Relaxed structures from a DFT study of atomic Cl adsorbed on Si0.5Ge0.5(100)-(2×1), with one Cl on each dimer atom

They can include metastable forms and reference structures, such as a clean host or a free molecule. Learned potentials proposed many of the starting structures, and made any amorphous part.

A slab (Cl9Ge28H16Si28, net moment 1 μB), relaxed in r2SCAN+rVV10 with the first 32 atoms held:
81
Lattice="11.0667 0 0 0 11.0667 0 0 0 28" pbc="T T F"
H 3.596 0.844 5.008
H 9.13 0.837 5.006
H 4.705 1.918 5.013
H 10.255 1.961 5.027
H 0.814 3.579 5.035
H 6.37 3.603 5.013
H 1.926 4.693 5.019
H 7.489 4.716 5.039
H 9.122 6.337 5.039
H 3.593 6.367 5
H 4.722 7.495 5.027
H 10.248 7.492 5.04
H 0.82 9.111 5.042
H 6.348 9.117 5.04
H 1.931 10.231 5.012
H 7.464 10.232 5.009
Ge 2.767 0 5.954
Ge 8.3 0 5.954
Si 0 2.767 5.954
Ge 5.533 2.767 5.954
Ge 2.767 5.533 5.954
Si 8.3 5.533 5.954
Si 0 8.3 5.954
Si 5.533 8.3 5.954
Si 1.383 1.383 7.337
Ge 6.917 1.383 7.337
Si 4.15 4.15 7.337
Ge 9.683 4.15 7.337
Si 1.383 6.917 7.337
Si 6.917 6.917 7.337
Ge 4.15 9.683 7.337
Ge 9.683 9.683 7.337
Si 2.734 2.807 8.664
Si 0.043 5.521 8.696
Ge 5.532 5.536 8.723
Ge 2.751 8.281 8.741
Si 8.26 8.29 8.677
Si 5.536 11.056 8.706
Ge 0.003 0.042 8.758
Ge 8.331 2.743 8.777
Ge 4.12 1.397 10.002
Ge 9.651 6.89 10.003
Si 1.389 4.149 10.1
Si 6.938 4.162 10.06
Ge 6.88 9.644 10.123
Si 1.398 9.703 10.069
Si 9.715 1.403 10.212
Ge 4.159 6.923 10.223
Ge 5.559 2.783 11.391
Si 8.272 5.518 11.394
Ge 11.053 8.314 11.376
Si 2.769 11.065 11.382
Si 0.067 2.788 11.518
Ge 2.731 5.496 11.62
Si 5.527 8.314 11.639
Ge 8.318 11.023 11.555
Si 1.432 1.334 12.801
Ge 9.711 4.234 12.835
Si 6.984 6.854 12.847
Ge 6.821 1.341 12.891
Si 9.74 9.633 12.868
Si 4.072 9.766 12.875
Ge 4.235 4.083 12.958
Ge 1.297 6.988 12.961
Si 0.405 10.684 14.025
Si 5.001 0.434 14.14
Ge 3.263 2.178 14.13
Ge 7.991 3.075 14.107
Ge 8.813 7.791 14.098
Ge 2.145 8.984 14.108
Si 10.546 6.044 14.163
Si 5.613 5.552 14.258
Cl 4.3 6.909 15.064
Cl 11.023 0.084 15.959
Cl 8.727 2.349 15.998
Cl 6.439 4.831 16.007
Cl 10.972 5.527 16.095
Cl 8.207 8.319 16.106
Cl 5.51 11.006 16.058
Cl 2.712 2.707 16.152
Cl 2.344 8.843 16.272

A slab (Cl9Ge28H16Si28, net moment 1 μB), relaxed in r2SCAN+rVV10 with the first 32 atoms held:
81
Lattice="11.0667 0 0 0 11.0667 0 0 0 28" pbc="T T F"
H 3.596 0.844 5.008
H 9.13 0.837 5.006
H 4.705 1.918 5.013
H 10.255 1.961 5.027
H 0.814 3.579 5.035
H 6.37 3.603 5.013
H 1.926 4.693 5.019
H 7.489 4.716 5.039
H 9.122 6.337 5.039
H 3.593 6.367 5
H 4.722 7.495 5.027
H 10.248 7.492 5.04
H 0.82 9.111 5.042
H 6.348 9.117 5.04
H 1.931 10.231 5.012
H 7.464 10.232 5.009
Ge 2.767 0 5.954
Ge 8.3 0 5.954
Si 0 2.767 5.954
Ge 5.533 2.767 5.954
Ge 2.767 5.533 5.954
Si 8.3 5.533 5.954
Si 0 8.3 5.954
Si 5.533 8.3 5.954
Si 1.383 1.383 7.337
Ge 6.917 1.383 7.337
Si 4.15 4.15 7.337
Ge 9.683 4.15 7.337
Si 1.383 6.917 7.337
Si 6.917 6.917 7.337
Ge 4.15 9.683 7.337
Ge 9.683 9.683 7.337
Si 2.729 2.803 8.662
Si 0.047 5.512 8.696
Ge 5.535 5.54 8.715
Ge 2.762 8.279 8.737
Si 8.254 8.3 8.68
Si 5.549 11.035 8.711
Ge 0.001 0.041 8.752
Ge 8.331 2.749 8.784
Ge 4.112 1.372 9.975
Ge 9.656 6.91 9.993
Si 1.375 4.132 10.112
Si 6.92 4.175 10.073
Si 1.408 9.704 10.051
Si 9.704 1.389 10.209
Ge 4.181 6.929 10.219
Ge 6.897 9.639 10.167
Ge 5.53 2.756 11.357
Si 8.327 5.501 11.358
Ge 0.002 8.326 11.358
Si 2.771 11.055 11.373
Si 0.039 2.757 11.526
Ge 2.743 5.502 11.58
Ge 8.326 11.037 11.603
Si 5.531 8.307 11.678
Si 1.418 1.299 12.783
Ge 9.678 4.206 12.837
Ge 6.819 1.386 12.91
Ge 4.223 4.096 12.908
Ge 1.319 6.976 12.908
Si 9.765 9.61 12.88
Si 4.085 9.788 12.886
Si 6.647 7.151 13.495
Si 0.445 10.637 14.049
Si 4.974 0.503 14.145
Ge 3.224 2.211 14.074
Ge 7.811 3.266 14.087
Si 10.596 5.994 14.114
Ge 8.906 7.757 14.15
Ge 2.2 8.917 14.108
Si 6.043 4.957 14.199
Cl 5.642 8.164 15.049
Cl 11.027 0.171 15.941
Cl 0.019 5.436 16.014
Cl 5.411 0.22 16.123
Cl 2.609 2.715 16.082
Cl 8.396 2.769 16.105
Cl 5.525 5.01 16.183
Cl 8.815 8.323 16.243
Cl 2.512 8.492 16.204
